Relaxed surfaces of La2Sn2O7 (Fd-3m)

Miller indices refer to the conventional cell with roughly a = 10.7 Å. A slab's termination, or an adsorbate's site, needn't be the most stable one. Unless it was free, the lattice is the bulk crystal's, which may come from another functional.

A (111) slab with La4O7 beyond the crystal's formula (La22O70Sn18), relaxed in r2SCAN:
110
Lattice="7.586 0 0 0 13.1393 0 0 0 30.1356" pbc="T T F"
O 3.576 2.068 7.947
O 0.263 2.065 7.983
O 5.689 5.782 7.99
O 4.064 8.571 8.027
O 1.945 12.361 7.994
O 1.905 5.494 8.121
O 5.711 12.046 8.118
Sn 1.934 1.138 8.808
La 5.655 1.11 8.794
La 3.761 4.315 8.781
La 0.017 4.396 8.817
La 3.837 10.949 8.789
Sn 5.532 7.537 8.99
La 2.073 7.554 9.011
La 0.061 11.239 8.979
O 1.831 9.816 9.587
O 5.687 3.295 9.66
O 3.46 0.215 9.94
O 7.29 6.908 9.886
O 5.866 9.399 9.857
O 0.381 0.252 9.981
O 1.914 2.902 9.957
O 4.073 6.689 10.059
O 0.345 4.616 11.432
O 4.163 11.119 11.388
O 5.696 0.703 11.467
O 3.453 4.563 11.547
O 1.904 7.263 11.53
O 7.25 11.178 11.473
La 5.675 3.285 11.94
Sn 5.715 9.841 11.928
La 1.91 9.863 11.926
Sn 3.802 13.136 11.947
Sn 0.01 0.038 11.987
Sn 1.892 3.293 11.978
Sn 7.584 6.584 11.972
Sn 3.781 6.534 12.07
O 4.153 8.554 12.438
O 0.337 2.019 12.494
O 3.433 1.977 12.487
O 5.701 5.885 12.485
O 7.256 8.569 12.472
O 1.908 12.424 12.456
O 1.892 3.7 14.026
O 0.35 6.38 14.024
O 5.698 10.253 13.977
O 4.15 12.925 13.984
O 7.262 12.947 14.012
O 3.459 6.388 14.08
O 5.686 3.294 14.298
O 1.9 9.846 14.265
La 1.888 12.049 15.038
Sn 5.701 12.039 15.035
La 0 2.19 15.068
La 3.793 2.19 15.068
Sn 1.885 5.48 15.1
La 5.698 5.47 15.098
La 0 8.76 15.068
La 3.793 8.76 15.068
O 1.9 1.085 15.838
O 5.686 7.673 15.871
O 5.694 0.68 16.109
O 0.324 4.572 16.124
O 4.127 11.131 16.056
O 7.236 11.139 16.111
O 3.436 4.594 16.152
O 1.888 7.266 16.159
O 4.153 2.402 17.649
O 7.249 2.36 17.641
O 5.678 5.095 17.68
O 0.33 8.95 17.664
O 3.433 8.965 17.697
O 1.885 11.634 17.65
Sn 7.576 4.342 18.149
Sn 3.805 10.985 18.066
La 1.911 1.094 18.196
Sn 5.694 1.087 18.157
Sn 3.784 4.383 18.188
Sn 1.871 7.678 18.207
La 5.676 7.656 18.21
Sn 0.002 10.935 18.163
O 5.682 10.256 18.605
O 4.133 12.956 18.589
O 1.89 3.677 18.669
O 0.336 6.341 18.663
O 3.423 6.4 18.748
O 7.241 12.903 18.704
O 3.513 10.83 20.077
O 5.672 1.478 20.179
O 7.205 4.128 20.154
O 4.126 4.165 20.195
O 0.296 10.611 20.249
O 1.72 8.121 20.279
O 1.898 1.084 20.476
O 5.755 7.703 20.549
Sn 2.054 9.982 21.146
La 5.513 9.965 21.124
La 7.525 6.28 21.157
Sn 5.652 3.242 21.328
La 1.931 3.269 21.342
La 3.749 6.57 21.347
La 7.569 13.124 21.318
La 3.825 0.064 21.354
O 1.875 5.473 22.017
O 5.681 12.026 22.015
O 5.641 5.158 22.142
O 3.522 8.948 22.108
O 1.897 11.737 22.146
O 4.01 2.311 22.189
O 7.323 2.315 22.153

A (111) slab with La4O7 beyond the crystal's formula (La22O70Sn18, net moment 2 μB), relaxed in r2SCAN:
110
Lattice="7.586 0 0 0 13.1393 0 0 0 30.1356" pbc="T T F"
O 0.365 2.108 7.958
O 3.608 2.051 7.968
O 5.665 5.801 7.985
O 4.044 8.583 8.013
O 1.951 12.341 7.979
O 1.891 5.507 8.118
O 5.712 12.064 8.122
Sn 2.029 1.061 8.836
La 3.737 4.3 8.756
La 3.842 10.936 8.777
La 5.596 1.083 8.889
La 7.546 4.547 8.864
La 2.087 7.576 9.003
Sn 5.511 7.557 8.98
La 0.077 11.253 8.962
O 5.698 3.304 9.649
O 1.837 9.824 9.597
O 1.821 2.864 9.914
O 7.279 6.915 9.886
O 5.864 9.404 9.856
O 3.507 0.19 9.978
O 0.388 0.283 9.967
O 4.065 6.698 10.054
O 0.338 4.631 11.426
O 4.165 11.115 11.414
O 5.704 0.707 11.49
O 3.428 4.553 11.497
O 1.898 7.268 11.53
O 7.254 11.188 11.466
La 5.666 3.293 11.94
Sn 5.717 9.845 11.928
La 1.914 9.868 11.928
Sn 0.019 0.041 11.985
Sn 1.874 3.286 11.96
Sn 7.578 6.597 11.976
Sn 3.815 13.125 11.978
Sn 3.77 6.531 12.059
O 4.158 8.548 12.441
O 0.33 2.024 12.496
O 3.427 1.979 12.468
O 5.691 5.876 12.472
O 7.255 8.576 12.476
O 1.912 12.43 12.465
O 1.887 3.702 14.01
O 0.337 6.38 14.022
O 5.701 10.258 13.982
O 4.153 12.937 14.005
O 7.267 12.95 14.016
O 3.452 6.379 14.068
O 5.683 3.292 14.293
O 1.901 9.848 14.269
La 1.888 12.048 15.045
Sn 5.709 12.043 15.045
La 0 2.19 15.068
La 3.793 2.19 15.068
Sn 1.877 5.476 15.09
La 5.698 5.471 15.091
La 0 8.76 15.068
La 3.793 8.76 15.068
O 1.903 1.088 15.843
O 5.684 7.671 15.866
O 5.699 0.677 16.126
O 0.319 4.569 16.12
O 3.433 4.583 16.131
O 4.134 11.14 16.068
O 7.249 11.139 16.114
O 1.885 7.261 16.153
O 7.256 2.356 17.639
O 4.159 2.4 17.668
O 5.674 5.089 17.67
O 0.331 8.944 17.659
O 3.428 8.971 17.695
O 1.895 11.643 17.663
Sn 3.816 10.988 18.076
La 1.92 1.087 18.196
Sn 5.712 1.094 18.176
Sn 7.567 4.339 18.15
Sn 3.771 4.394 18.158
Sn 1.869 7.674 18.207
La 5.672 7.651 18.208
Sn 0.008 10.922 18.159
O 1.882 3.672 18.646
O 5.688 10.251 18.606
O 4.158 12.966 18.638
O 0.332 6.331 18.669
O 3.421 6.405 18.722
O 7.248 12.889 18.71
O 3.521 10.821 20.081
O 5.765 1.516 20.222
O 7.198 4.096 20.168
O 4.079 4.19 20.157
O 0.307 10.604 20.249
O 1.722 8.115 20.279
O 1.888 1.075 20.487
O 5.749 7.695 20.539
La 5.499 9.943 21.133
La 1.99 3.297 21.246
La 7.509 6.266 21.173
Sn 2.075 9.962 21.155
Sn 5.557 3.319 21.299
La 0.04 12.972 21.271
La 3.849 0.08 21.38
La 3.744 6.583 21.358
O 1.874 5.455 22.014
O 5.695 12.012 22.018
O 3.542 8.936 22.122
O 3.978 2.328 22.167
O 7.221 2.272 22.177
O 5.634 5.178 22.157
O 1.921 11.718 22.151

A (111) slab with Sn4O7 beyond the crystal's formula (La18O70Sn22), relaxed in r2SCAN:
110
Lattice="7.586 0 0 0 13.1393 0 0 0 32.114" pbc="T T F"
O 5.112 7.996 8.668
O 5.675 0.686 9.384
O 0.362 4.622 9.375
O 3.531 4.682 9.404
O 1.912 7.306 9.383
O 7.159 11.045 9.435
O 4.096 11.085 9.387
La 5.688 3.335 9.646
La 1.86 9.832 9.727
Sn 1.948 3.419 9.92
Sn 3.9 6.76 9.851
Sn 5.562 9.671 9.86
Sn 7.482 13.038 9.935
Sn 3.853 13.052 9.929
Sn 0.095 6.564 9.989
O 0.376 1.99 10.122
O 3.457 1.995 10.106
O 1.872 12.442 10.172
O 5.766 5.835 10.366
O 7.279 8.534 10.408
O 3.857 8.705 10.719
O 5.691 3.257 11.942
O 1.918 3.653 11.937
O 3.504 6.323 11.911
O 5.708 10.242 11.933
O 4.105 12.954 11.946
O 0.372 6.362 11.986
O 7.244 12.969 11.955
O 1.795 9.94 12.058
La 7.584 2.216 12.915
La 5.672 5.476 12.896
La 7.546 8.799 12.936
La 3.828 2.193 12.951
Sn 1.943 5.483 12.988
La 3.722 8.79 13.006
La 1.873 12.036 12.981
Sn 5.676 12.019 12.988
O 1.9 1.126 13.707
O 5.663 7.652 13.722
O 5.678 0.698 14.01
O 0.374 4.536 13.992
O 3.478 4.546 14.007
O 1.926 7.278 14.025
O 4.108 11.165 14.042
O 7.24 11.167 14.037
O 4.141 2.38 15.536
O 7.244 2.376 15.528
O 5.698 5.06 15.545
O 0.341 8.969 15.568
O 3.443 8.972 15.634
O 1.886 11.663 15.563
Sn 0.009 4.369 16.023
Sn 3.806 4.377 16.046
La 1.896 1.095 16.057
Sn 5.689 1.095 16.057
Sn 1.896 7.665 16.057
La 5.689 7.665 16.057
Sn 3.784 10.96 16.091
Sn 7.573 10.952 16.068
O 0.35 6.357 16.48
O 3.452 6.36 16.546
O 1.907 3.666 16.551
O 5.681 10.269 16.569
O 7.238 12.949 16.578
O 4.135 12.954 16.586
O 5.701 1.492 18.104
O 4.139 4.162 18.077
O 7.271 4.164 18.072
O 1.867 8.051 18.089
O 0.315 10.783 18.107
O 3.419 10.793 18.122
O 1.893 1.064 18.407
O 5.716 7.677 18.392
La 1.92 3.294 19.133
Sn 5.703 3.31 19.126
La 0.071 6.539 19.108
Sn 1.85 9.846 19.126
La 3.833 6.53 19.178
La 5.707 9.853 19.218
La 3.795 13.113 19.199
La 7.551 13.136 19.163
O 1.998 5.389 20.056
O 3.421 8.967 20.128
O 4.135 2.36 20.159
O 7.274 2.375 20.168
O 5.671 5.087 20.181
O 0.289 9.006 20.203
O 1.875 11.676 20.177
O 5.688 12.073 20.172
O 7.522 6.625 21.395
O 4.1 6.795 21.706
O 5.613 9.494 21.748
O 1.921 2.888 21.942
O 0.336 0.195 22.008
O 3.417 0.2 21.992
Sn 3.698 8.766 22.125
Sn 3.897 2.291 22.179
Sn 7.526 2.277 22.185
Sn 1.845 11.91 22.194
Sn 5.817 5.658 22.254
Sn 7.479 8.57 22.263
La 1.933 5.497 22.387
La 5.691 11.994 22.468
O 5.704 1.504 22.73
O 7.283 4.244 22.727
O 4.22 4.284 22.679
O 1.881 8.024 22.731
O 0.262 10.647 22.71
O 3.431 10.707 22.739
O 6.267 7.333 23.446

A (111) slab with La2O2 beyond the crystal's formula (La22O72Sn20, net moment 2 μB), relaxed in r2SCAN:
114
Lattice="7.586 0 0 0 13.1393 0 0 0 34.2218" pbc="T T F"
Sn 5.689 11.941 8.384
O 4.274 12.777 9.706
O 7.104 12.777 9.706
O 5.689 10.344 9.753
O 1.897 3.55 10.019
O 0.243 6.436 10.022
O 3.55 6.436 10.022
O 1.896 9.845 10.135
O 5.689 3.296 10.165
Sn 1.897 5.463 10.844
La 0.009 2.309 10.892
La 3.784 2.309 10.892
La 5.69 5.475 10.877
La 0.065 8.697 10.887
La 3.728 8.697 10.887
La 1.897 11.952 10.899
Sn 5.689 12.032 11.154
O 1.896 1.025 11.617
O 5.689 7.726 11.682
O 5.69 0.713 12.001
O 0.35 4.576 11.986
O 3.443 4.576 11.986
O 1.896 7.266 11.99
O 4.098 11.144 12.016
O 7.28 11.144 12.016
O 4.131 2.391 13.497
O 7.248 2.392 13.497
O 5.689 5.089 13.501
O 0.348 8.956 13.514
O 3.445 8.956 13.514
O 1.896 11.636 13.516
La 1.896 1.083 13.962
Sn 5.689 1.111 14.026
Sn 0.002 4.39 14.005
Sn 3.791 4.39 14.005
Sn 1.897 7.658 14.019
La 5.689 7.672 13.991
Sn 0.012 10.935 14.052
Sn 3.78 10.935 14.052
O 1.896 3.679 14.51
O 0.342 6.375 14.522
O 3.451 6.375 14.522
O 5.689 10.255 14.519
O 4.137 12.938 14.512
O 7.241 12.938 14.512
O 4.138 4.182 16.044
O 7.241 4.182 16.044
O 5.689 1.496 16.055
O 1.896 8.064 16.062
O 0.346 10.749 16.079
O 3.447 10.749 16.079
O 1.896 1.086 16.305
O 5.689 7.673 16.336
La 0 0 17.111
La 3.793 0 17.111
La 1.897 3.288 17.076
Sn 5.689 3.295 17.093
La 0 6.57 17.111
La 3.793 6.57 17.111
Sn 1.896 9.844 17.128
La 5.689 9.851 17.146
O 1.897 5.466 17.886
O 5.689 12.053 17.916
O 4.139 2.39 18.143
O 7.24 2.39 18.143
O 5.689 5.075 18.159
O 0.345 8.957 18.177
O 3.448 8.957 18.177
O 1.897 11.643 18.167
O 0.345 0.201 19.71
O 3.448 0.201 19.71
O 1.897 2.884 19.703
O 4.135 6.765 19.699
O 7.244 6.764 19.699
O 5.69 9.46 19.711
Sn 3.806 2.205 20.169
Sn 7.573 2.205 20.169
La 1.897 5.468 20.231
Sn 5.689 5.482 20.202
Sn 3.795 8.749 20.217
Sn 7.584 8.749 20.217
Sn 1.896 12.028 20.195
La 5.69 12.056 20.26
O 5.69 1.503 20.706
O 4.141 4.184 20.707
O 7.238 4.184 20.707
O 1.897 8.05 20.72
O 0.338 10.748 20.725
O 3.455 10.748 20.725
O 0.306 1.995 22.205
O 3.487 1.995 22.205
O 5.69 5.873 22.231
O 4.143 8.563 22.235
O 7.236 8.563 22.235
O 1.896 12.426 22.221
O 1.897 5.413 22.539
O 5.69 12.114 22.605
Sn 1.897 1.107 23.068
La 5.689 1.187 23.323
La 3.858 4.442 23.335
La 7.521 4.442 23.334
La 1.896 7.664 23.345
La 3.802 10.83 23.33
La 7.577 10.83 23.33
Sn 5.689 7.676 23.378
O 5.689 3.294 24.086
O 1.897 9.843 24.056
O 4.036 6.703 24.2
O 7.343 6.703 24.2
O 5.689 9.589 24.203
O 0.482 0.362 24.516
O 3.312 0.362 24.516
O 1.897 2.795 24.468
Sn 1.897 1.198 25.838

A (111) slab with La4O7 beyond the crystal's formula (La22O70Sn18), relaxed in r2SCAN:
110
Lattice="7.586 0 0 0 13.1393 0 0 0 30.1356" pbc="T T F"
O 7.386 8.668 7.786
O 3.535 2.005 7.922
O 0.242 2.065 7.998
O 1.91 12.309 7.978
O 5.663 12.016 8.12
O 1.847 5.461 8.166
O 3.996 8.454 8.202
O 5.465 5.833 8.278
La 3.681 4.212 8.712
La 1.772 7.684 8.668
Sn 5.838 7.778 8.698
Sn 1.897 1.078 8.801
La 5.673 1.053 8.79
La 0.006 11.005 8.777
La 7.554 4.396 8.906
La 3.811 10.946 8.877
O 1.859 9.84 9.649
O 5.641 3.246 9.66
O 0.351 0.204 9.937
O 7.266 6.858 9.95
O 3.439 0.189 9.953
O 1.888 2.877 9.96
O 5.752 9.431 9.955
O 3.453 4.669 11.386
O 2.001 7.232 11.386
O 5.694 0.704 11.473
O 0.333 4.599 11.466
O 4.147 11.128 11.479
O 7.266 11.158 11.485
Sn 0.011 0.018 11.941
Sn 3.799 0.009 11.949
La 5.675 3.266 11.926
Sn 0.023 6.588 11.946
La 1.896 9.86 11.907
Sn 5.728 9.851 11.95
Sn 1.891 3.295 11.955
Sn 3.753 6.532 12.159
O 5.676 5.905 12.428
O 4.175 8.516 12.45
O 0.343 2.006 12.484
O 3.458 2.03 12.464
O 7.298 8.56 12.48
O 1.906 12.458 12.484
O 1.915 3.714 13.996
O 0.369 6.367 13.995
O 5.707 10.244 13.994
O 4.153 12.965 13.989
O 7.26 12.954 14.002
O 3.455 6.368 14.123
O 5.689 3.296 14.296
O 1.905 9.849 14.283
La 1.872 12.062 15.001
Sn 5.712 12.058 15.015
La 0 2.19 15.068
La 3.793 2.19 15.068
Sn 1.874 5.461 15.121
La 5.714 5.457 15.135
La 0 8.76 15.068
La 3.793 8.76 15.068
O 1.897 1.084 15.839
O 5.681 7.67 15.853
O 4.131 11.151 16.013
O 5.671 0.665 16.14
O 0.326 4.565 16.133
O 3.433 4.554 16.146
O 1.879 7.275 16.142
O 7.217 11.152 16.141
O 4.128 2.35 17.672
O 7.243 2.373 17.652
O 5.68 5.061 17.652
O 0.288 8.959 17.655
O 3.411 9.003 17.686
O 1.91 11.614 17.707
Sn 3.833 10.987 17.977
La 1.91 1.114 18.21
Sn 5.695 1.085 18.181
Sn 3.787 4.37 18.186
Sn 7.575 4.362 18.194
Sn 1.858 7.668 18.186
La 5.69 7.659 18.229
Sn 7.563 10.931 18.19
O 1.892 3.675 18.663
O 0.32 6.361 18.651
O 3.439 6.391 18.657
O 5.585 10.287 18.75
O 4.133 12.85 18.75
O 7.253 12.92 18.67
O 5.698 1.503 20.176
O 4.147 4.191 20.183
O 7.234 4.176 20.198
O 1.834 8.088 20.181
O 0.32 10.661 20.186
O 1.945 1.133 20.476
O 5.727 7.679 20.486
La 0.032 13.123 21.229
La 1.913 3.326 21.346
Sn 5.689 3.302 21.334
La 3.775 6.573 21.259
La 3.905 0.168 21.424
La 7.58 6.514 21.358
Sn 1.748 9.741 21.437
La 5.814 9.835 21.468
O 3.59 9.065 21.933
O 2.121 11.686 21.857
O 1.923 5.503 22.016
O 5.739 12.058 21.97
O 7.344 2.314 22.138
O 4.051 2.375 22.214
O 5.676 5.21 22.158
O 0.2 8.851 22.35

A (111) slab with La4O7 beyond the crystal's formula (La22O70Sn18, net moment 2 μB), relaxed in r2SCAN:
110
Lattice="7.586 0 0 0 13.1393 0 0 0 30.1356" pbc="T T F"
O 7.38 8.67 7.776
O 3.547 1.983 7.942
O 0.31 2.066 7.945
O 1.926 12.275 7.977
O 3.988 8.491 8.146
O 5.664 12.023 8.122
O 1.822 5.467 8.164
O 5.423 5.852 8.314
La 1.789 7.707 8.629
La 3.642 4.191 8.712
Sn 5.815 7.806 8.687
Sn 1.979 0.993 8.831
La 0.027 11.026 8.761
La 5.599 1.016 8.875
La 3.811 10.916 8.851
La 7.481 4.555 8.959
O 5.656 3.244 9.646
O 1.858 9.83 9.653
O 0.337 0.27 9.922
O 1.815 2.839 9.928
O 7.272 6.879 9.947
O 3.48 0.166 9.99
O 5.74 9.429 9.961
O 3.437 4.655 11.363
O 2.003 7.232 11.386
O 5.693 0.706 11.498
O 0.328 4.613 11.461
O 4.145 11.121 11.507
O 7.268 11.173 11.471
Sn 0.015 0.025 11.938
Sn 1.876 3.285 11.936
La 5.669 3.265 11.927
Sn 0.024 6.606 11.946
La 1.903 9.861 11.905
Sn 5.731 9.857 11.949
Sn 3.807 13.134 11.982
Sn 3.75 6.527 12.15
O 3.451 2.027 12.449
O 5.672 5.898 12.407
O 0.334 2.012 12.49
O 4.183 8.509 12.455
O 7.302 8.57 12.484
O 1.903 12.465 12.488
O 1.91 3.715 13.981
O 0.359 6.369 13.99
O 5.712 10.249 13.998
O 4.152 12.972 14.012
O 7.261 12.956 14.006
O 3.453 6.363 14.114
O 5.687 3.295 14.291
O 1.905 9.852 14.285
La 1.868 12.06 15.008
Sn 5.718 12.06 15.026
La 0 2.19 15.068
La 3.793 2.19 15.068
Sn 1.868 5.459 15.11
La 5.718 5.459 15.128
La 0 8.76 15.068
La 3.793 8.76 15.068
O 1.899 1.085 15.845
O 5.68 7.667 15.851
O 4.133 11.156 16.022
O 3.434 4.547 16.124
O 0.325 4.563 16.13
O 1.874 7.27 16.137
O 7.227 11.15 16.145
O 5.676 0.665 16.154
O 7.252 2.368 17.646
O 5.683 5.054 17.648
O 4.135 2.352 17.687
O 0.284 8.949 17.652
O 3.403 9.011 17.681
O 1.914 11.621 17.728
Sn 3.836 10.992 17.986
La 1.917 1.115 18.209
Sn 5.71 1.095 18.199
Sn 3.779 4.385 18.154
Sn 7.571 4.355 18.198
Sn 1.855 7.662 18.186
La 5.683 7.658 18.231
Sn 7.562 10.913 18.189
O 1.893 3.674 18.638
O 3.441 6.398 18.629
O 0.318 6.346 18.665
O 5.583 10.287 18.749
O 7.258 12.906 18.675
O 4.149 12.864 18.773
O 4.106 4.214 20.145
O 5.771 1.541 20.208
O 7.249 4.11 20.214
O 1.846 8.09 20.175
O 0.314 10.64 20.188
O 1.93 1.136 20.49
O 5.728 7.689 20.482
La 0.105 12.964 21.176
La 1.987 3.364 21.261
Sn 5.607 3.387 21.305
La 3.775 6.603 21.285
La 3.944 0.189 21.423
La 7.559 6.493 21.375
Sn 1.771 9.713 21.448
La 5.797 9.812 21.506
O 2.163 11.667 21.822
O 1.922 5.496 22.013
O 3.598 9.028 21.99
O 5.764 12.052 21.972
O 7.276 2.314 22.191
O 4.039 2.396 22.194
O 5.66 5.244 22.158
O 0.206 8.849 22.36

A (111) slab with Sn6O9 beyond the crystal's formula (La18O72Sn24), relaxed in r2SCAN:
114
Lattice="7.586 0 0 0 13.1393 0 0 0 34.2218" pbc="T T F"
Sn 1.49 1.331 7.706
O 0.58 0.129 8.961
O 2.116 2.687 8.978
O 5.638 0.74 10.525
O 0.279 4.571 10.52
O 1.884 7.274 10.473
O 4.121 11.185 10.482
O 3.496 4.577 10.619
O 7.273 11.112 10.613
La 5.65 3.278 10.731
La 1.861 9.907 10.725
Sn 7.57 0.008 10.858
Sn 1.885 3.288 10.865
Sn 0.06 6.52 11.039
Sn 5.68 9.938 11.043
Sn 3.717 6.541 11.054
Sn 3.848 13.123 11.094
O 5.684 5.929 11.326
O 7.223 8.541 11.287
O 4.12 8.579 11.27
O 0.308 2.002 11.406
O 1.923 12.44 11.426
O 3.432 1.965 11.469
O 5.672 3.314 13.033
O 1.882 3.689 12.966
O 0.328 6.397 13.047
O 1.891 9.841 13.026
O 7.243 12.936 12.962
O 3.454 6.421 13.063
O 5.669 10.22 13.055
O 4.125 12.927 13.079
La 7.577 2.183 13.908
La 3.785 2.219 13.982
La 5.687 5.454 14.015
La 0.017 8.767 14.01
La 3.769 8.789 14.032
La 1.87 12.042 13.973
Sn 1.889 5.452 14.06
Sn 5.714 12.057 14.074
O 1.887 1.097 14.759
O 5.688 7.67 14.766
O 5.711 0.723 15.072
O 0.319 4.568 15.072
O 3.458 4.568 15.071
O 1.885 7.269 15.085
O 4.146 11.134 15.087
O 7.269 11.136 15.071
O 4.136 2.394 16.618
O 7.243 2.385 16.632
O 5.682 5.085 16.604
O 0.342 8.959 16.605
O 3.451 8.96 16.606
O 1.897 11.639 16.616
La 1.896 1.095 17.111
Sn 5.689 1.095 17.111
Sn 3.788 4.377 17.11
Sn 7.58 4.366 17.108
Sn 1.896 7.665 17.111
La 5.689 7.665 17.111
Sn 0.005 10.953 17.112
Sn 3.799 10.963 17.114
O 1.896 3.69 17.606
O 0.342 6.369 17.616
O 3.451 6.371 17.617
O 5.697 10.245 17.618
O 4.136 12.944 17.59
O 7.243 12.935 17.604
O 7.233 4.196 19.135
O 1.908 8.06 19.137
O 5.668 1.467 19.15
O 4.11 4.193 19.151
O 0.335 10.761 19.151
O 3.474 10.761 19.15
O 1.906 1.093 19.463
O 5.691 7.659 19.456
Sn 5.665 3.272 20.148
La 1.923 3.288 20.249
La 0.024 6.54 20.19
La 3.776 6.562 20.212
Sn 1.904 9.877 20.162
La 5.692 9.875 20.207
La 0.008 13.11 20.24
La 3.802 0.007 20.314
O 7.254 2.402 21.143
O 5.71 5.11 21.167
O 1.902 5.488 21.196
O 0.339 8.909 21.159
O 3.465 8.932 21.175
O 5.707 12.015 21.189
O 4.136 2.393 21.259
O 1.911 11.64 21.256
O 0.361 0.225 22.752
O 3.485 0.188 22.816
O 1.87 2.889 22.796
O 4.156 6.788 22.935
O 5.695 9.4 22.896
O 7.259 6.75 22.952
Sn 7.531 2.206 23.128
Sn 5.699 5.391 23.179
Sn 0.076 8.788 23.168
Sn 3.733 8.81 23.183
Sn 3.809 2.182 23.364
Sn 1.908 12.041 23.357
La 1.932 5.422 23.497
La 5.729 12.051 23.491
O 4.105 4.218 23.609
O 0.297 10.753 23.602
O 5.741 1.45 23.696
O 7.258 4.144 23.74
O 1.909 8.055 23.749
O 3.514 10.758 23.702
O 1.677 12.642 25.243
O 3.213 2.06 25.261
Sn 2.303 0.859 26.516
